Relaxed surfaces of SiCo3 (P63/mmc)

Miller indices refer to the conventional cell with roughly a = 5.0 Å, c = 4.0 Å. A slab's termination, or an adsorbate's site, needn't be the most stable one. Unless it was free, the lattice is the bulk crystal's, which may come from another functional.

A (10-10) slab (12 Co and 4 Si atoms, net moment 14.7 μB), relaxed in RPBE:
16
Lattice="4.0262 0 0 0 5.0146 0 0 0 21.29" pbc="T T F"
Co 1.007 0 7.152
Si 1.007 2.507 7.151
Co 3.02 1.298 7.679
Co 3.02 3.717 7.679
Co 1.007 1.28 9.255
Co 1.007 3.735 9.255
Co 3.02 0 9.864
Si 3.02 2.507 9.946
Si 1.007 0 11.344
Co 1.007 2.507 11.426
Co 3.02 1.228 12.035
Co 3.02 3.787 12.035
Co 1.007 1.21 13.611
Co 1.007 3.805 13.611
Si 3.02 0 14.139
Co 3.02 2.507 14.138

A (10-10) slab with O added as an adsorbate (24 Co, 1 O and 8 Si atoms, net moment 29.1 μB), relaxed in RPBE with the first 16 atoms held:
33
Lattice="4.0262 5.0146 0 -4.0262 5.0146 0 0 0 21.29" pbc="T T F"
Si 1.007 2.507 5.901
Co -3.02 5.015 5.902
Co 1.007 5.015 5.902
Si 1.007 7.522 5.901
Co -1.007 1.298 6.429
Co -1.007 3.717 6.429
Co -1.007 6.312 6.429
Co -1.007 8.732 6.429
Co 1.007 1.28 8.005
Co 1.007 3.735 8.005
Co 1.007 6.294 8.005
Co 1.007 8.749 8.005
Co -1.007 5.015 8.614
Co 3.02 5.015 8.614
Si -1.007 2.507 8.696
Si -1.007 7.522 8.696
Si -3.02 5.019 10.082
Si 1.007 5.015 10.088
Co 1.028 2.545 10.182
Co 0.987 7.564 10.158
Co -0.968 3.8 10.798
Co -1.01 6.264 10.771
Co 3.018 6.267 10.764
Co 3 3.817 10.887
Co -3.006 3.745 12.311
Co -3.022 6.152 12.299
Co 0.999 6.173 12.256
Co 0.991 3.698 12.49
Co -1.035 2.461 12.885
Si -1.008 4.974 12.876
Si 3.037 5.072 12.981
Co -0.978 7.381 13.021
O 2.408 3.895 14.028

A (10-10) slab with O added as an adsorbate (24 Co, 1 O and 8 Si atoms, net moment 29.7 μB), relaxed in RPBE with the first 16 atoms held:
33
Lattice="4.0262 5.0146 0 -4.0262 5.0146 0 0 0 21.29" pbc="T T F"
Si 1.007 2.507 5.901
Co -3.02 5.015 5.902
Co 1.007 5.015 5.902
Si 1.007 7.522 5.901
Co -1.007 1.298 6.429
Co -1.007 3.717 6.429
Co -1.007 6.312 6.429
Co -1.007 8.732 6.429
Co 1.007 1.28 8.005
Co 1.007 3.735 8.005
Co 1.007 6.294 8.005
Co 1.007 8.749 8.005
Co -1.007 5.015 8.614
Co 3.02 5.015 8.614
Si -1.007 2.507 8.696
Si -1.007 7.522 8.696
Si -3.017 5.03 10.082
Si 1.004 5.03 10.082
Co 0.98 2.535 10.156
Co 1.033 7.549 10.156
Co 3.02 3.797 10.787
Co -1.007 6.27 10.776
Co 3.02 6.267 10.797
Co -1.007 3.826 10.916
Co 1.039 3.758 12.305
Co -3.005 6.182 12.309
Co 0.992 6.182 12.309
Co 0.974 8.773 12.305
Si 3.02 4.979 12.892
Co -1.007 7.473 12.912
Co -1.007 2.388 13.062
Si -1.007 5.059 13.069
O -1.007 3.867 14.241
